Relaxed structures: I4/mcm CoSn2(101) on Fm-3m Cu(100)

2 cells of CoSn2(101) on 8 of Cu(100), with [1-1-1] along [011]; the film is strained by +1.0% and −3.3% in the plane and +1.7% along its normal. The learned potential PET-MAD placed the film on the substrate, for up to three pairs of terminations. DFT then relaxed up to 6 Å on each side of the interface, with the rest of the substrate held and the rest of the film rigid, and the same atoms of each slab alone.

The interface (12 Co, 56 Cu and 24 Sn atoms), relaxed in r2SCAN+rVV10:
92
Lattice="-5.0479 0 0 -2.5239 -10.0957 0 0 0 38.4" pbc="T T F"
Cu -5.048 -7.573 7.516
Cu -2.524 -7.573 7.516
Cu -5.048 -5.049 7.516
Cu -2.524 -5.049 7.516
Cu -5.048 -2.525 7.516
Cu -2.524 -2.525 7.516
Cu -2.524 -0.001 7.516
Cu 0 -0.001 7.516
Cu -6.311 -8.835 9.234
Cu -3.787 -8.835 9.234
Cu -6.311 -6.311 9.234
Cu -3.787 -6.311 9.234
Cu -3.787 -3.787 9.234
Cu -1.263 -3.787 9.234
Cu -3.787 -1.263 9.234
Cu -1.263 -1.263 9.234
Cu -5.047 -7.571 11.012
Cu -2.523 -7.571 11.012
Cu -5.047 -5.047 11.012
Cu -2.523 -5.047 11.012
Cu -5.047 -2.523 11.012
Cu -2.523 -2.523 11.012
Cu -2.523 0.001 11.012
Cu 0.001 0.001 11.012
Cu -6.31 -8.834 12.766
Cu -3.786 -8.834 12.766
Cu -6.31 -6.31 12.766
Cu -3.786 -6.31 12.766
Cu -3.786 -3.786 12.766
Cu -1.262 -3.786 12.766
Cu -3.786 -1.262 12.766
Cu -1.262 -1.262 12.766
Cu -5.013 -7.571 14.544
Cu -2.497 -7.571 14.535
Cu -2.475 -5.05 14.543
Cu -5.087 -2.524 14.542
Cu -2.544 -2.518 14.537
Cu -5.011 -5.051 14.556
Cu -2.565 -0.002 14.551
Cu -0.043 -0.001 14.552
Cu -6.334 -8.797 16.311
Cu -3.805 -8.847 16.336
Cu -6.181 -6.317 16.349
Cu -3.634 -6.33 16.333
Cu -3.754 -3.768 16.278
Cu -3.923 -1.268 16.325
Cu -1.252 -3.778 16.358
Cu -1.397 -1.278 16.359
Cu -4.793 -4.996 18.034
Cu -5.306 -10.02 18.087
Cu -2.768 -2.539 18.148
Cu -0.173 -0.02 18.117
Cu -4.796 -7.583 18.181
Cu -2.347 -7.598 18.18
Cu -2.33 -5.057 18.166
Cu -5.227 -2.565 18.205
Sn -1.68 -1.087 20.035
Sn -5.79 -6.061 20.076
Co -3.248 -6.584 20.343
Co -4.24 -1.491 20.294
Sn -6.968 -8.975 20.436
Sn -3.314 -3.945 20.412
Sn -4.498 -8.266 21.92
Sn -5.793 -3.215 21.962
Co -4.579 -5.484 22.361
Co -0.709 -0.477 22.359
Sn -2.08 -6.177 22.727
Sn -3.261 -1.126 22.682
Sn -7.117 -8.83 24.05
Sn -3.344 -3.762 24.052
Co -4.596 -9.494 24.392
Co -5.867 -4.453 24.436
Sn -4.627 -6.816 24.712
Sn -0.829 -1.764 24.724
Sn -2.154 -6.056 26.155
Sn -3.416 -1.008 26.155
Co -5.926 -8.433 26.454
Co -2.14 -3.385 26.454
Sn -3.415 -9.094 26.857
Sn -4.677 -4.046 26.857
Sn -4.737 -6.688 28.172
Sn -0.951 -1.64 28.172
Co -2.192 -7.331 28.466
Co -3.454 -2.283 28.466
Sn -5.99 -9.61 28.951
Sn -2.204 -4.562 28.951
Co -3.607 -6.3 30.408
Co -4.869 -1.252 30.408
Sn -3.396 -8.864 30.48
Sn -4.658 -3.816 30.48
Sn -6.129 -6.556 30.982
Sn -2.343 -1.508 30.982

The strained slab of I4/mcm CoSn2(101) alone (12 Co and 24 Sn atoms), relaxed in r2SCAN+rVV10:
36
Lattice="-5.0479 0 0 -2.5239 -10.0957 0 0 0 25.6" pbc="T T F"
Sn -5.631 -6.277 7.248
Sn -1.845 -1.229 7.248
Sn -7.092 -9.065 7.768
Co -3.109 -6.587 7.801
Sn -3.306 -4.017 7.768
Co -4.371 -1.54 7.801
Sn -4.515 -8.284 9.257
Sn -5.777 -3.236 9.257
Co -4.534 -5.516 9.763
Co -0.748 -0.468 9.763
Sn -1.997 -6.163 10.035
Sn -3.259 -1.116 10.035
Sn -7.119 -8.812 11.389
Sn -3.333 -3.764 11.389
Co -4.595 -9.486 11.77
Co -5.857 -4.438 11.77
Sn -4.607 -6.818 12.064
Sn -0.821 -1.77 12.064
Sn -2.144 -6.043 13.508
Sn -3.406 -0.995 13.508
Co -5.916 -8.421 13.806
Co -2.13 -3.373 13.806
Sn -3.404 -9.082 14.21
Sn -4.666 -4.034 14.21
Sn -4.726 -6.676 15.525
Sn -0.94 -1.628 15.525
Co -2.182 -7.319 15.818
Co -3.444 -2.271 15.818
Sn -5.979 -9.598 16.303
Sn -2.193 -4.55 16.303
Sn -3.386 -8.852 17.832
Co -3.597 -6.288 17.761
Sn -4.648 -3.804 17.832
Co -4.858 -1.24 17.761
Sn -6.118 -6.543 18.335
Sn -2.332 -1.496 18.335
